Relaxed point defects in In3YO6 (Ia-3)

Each is one defect in a periodic cell, named by the atoms that it adds and removes. Nearby atoms may have rearranged, and its site needn't be the most stable one. Unless it was free, the lattice is the bulk crystal's, which may come from another functional.

In in place of one O atom (In25O47Y8, charge +4, atomic moments summing to 0.7 μB), relaxed in r2SCAN:
80
Lattice="0 0 -10.2837 0 10.2837 0 10.2837 0 0" pbc="T T T"
In 7.713 5.502 -10.244
In 2.59 10.04 -10.222
In 5.104 2.618 -9.974
In 10.275 7.759 -9.922
O 1.579 6.429 -9.156
O 6.339 6.871 -9.065
O 4.187 8.73 -9.078
O 3.605 1.261 -9.022
O 9.149 1.643 -9.037
O 1.133 3.616 -9.006
O 6.629 4.001 -9.039
In 6.378 9.025 -8.976
O 8.582 9.08 -9.027
O 6.379 0.906 -8.777
O 3.908 4.196 -8.819
O 9.132 6.212 -8.724
O 1.157 9.286 -8.703
In 5.35 5.343 -7.843
In 9.965 0.1 -7.653
Y 7.605 2.521 -7.676
In 0.354 5.153 -7.688
Y 2.522 7.83 -7.683
Y 2.652 2.772 -7.64
In 4.745 0.348 -7.39
Y 8.083 7.396 -7.28
O 6.382 9.071 -6.79
O 1.305 1.211 -6.673
O 5.024 2.374 -6.717
O 8.925 4.08 -6.689
O 3.892 6.363 -6.694
O 1.017 6.793 -6.337
O 8.726 1.269 -6.192
O 1.489 4.024 -6.185
O 6.595 6.123 -6.226
O 9.254 8.856 -6.214
O 3.611 9.326 -6.189
In 10.262 2.641 -5.43
In 5.12 7.746 -5.442
In 2.518 5.557 -5.116
In 7.752 10.019 -5.05
In 2.366 0.332 -5.038
In 7.836 4.886 -5.028
In 5.094 2.588 -4.666
In 0.005 7.772 -4.702
O 3.534 3.976 -4.075
O 6.682 1.249 -4
O 8.678 6.49 -4.041
O 1.497 9.099 -3.98
O 1.009 1.587 -3.89
O 9.231 3.694 -3.878
O 4.016 6.758 -3.936
O 6.228 8.79 -3.937
O 6.328 4.085 -3.757
O 3.878 1.11 -3.699
O 1.161 6.271 -3.553
O 9.047 9.262 -3.455
In 5.427 0.054 -2.56
Y 2.506 2.629 -2.555
Y 7.712 2.676 -2.567
In 4.769 5.138 -2.642
Y 2.504 7.757 -2.553
In 0.331 0.039 -2.483
In 9.951 5.222 -2.481
Y 7.68 7.779 -2.502
O 9.161 1.268 -1.587
O 6.286 6.206 -1.553
O 1.17 4.093 -1.507
O 3.928 9.225 -1.547
O 4.064 3.576 -1.257
O 6.257 1.605 -1.194
O 3.472 6.283 -1.193
O 9.151 6.761 -1.155
O 1.09 8.789 -1.133
O 1.591 1.265 -1.026
O 8.692 3.986 -1.027
O 6.679 9.111 -0.898
In 4.947 7.552 -0.512
In 0.036 2.663 -0.266
In 7.902 0.519 -0.137
In 2.503 4.861 -0.004
